Relaxed crystal structures

Pd2Sb (Cmc21), relaxed in PBEsol:
{"group": "Cmc2_1", "cell": {"a": 3.377, "b": 17.522, "c": 6.942}, "sites": [["Pd", "4a", 0, 0.0389, 0], ["Pd", "4a", 0, 0.1755, 0.4012], ["Pd", "4a", 0, 0.3302, 0.5542], ["Pd", "4a", 0, 0.4138, 0.1783], ["Sb", "4a", 0, 0.2054, 0.778], ["Sb", "4a", 0, 0.4428, 0.8078]]}
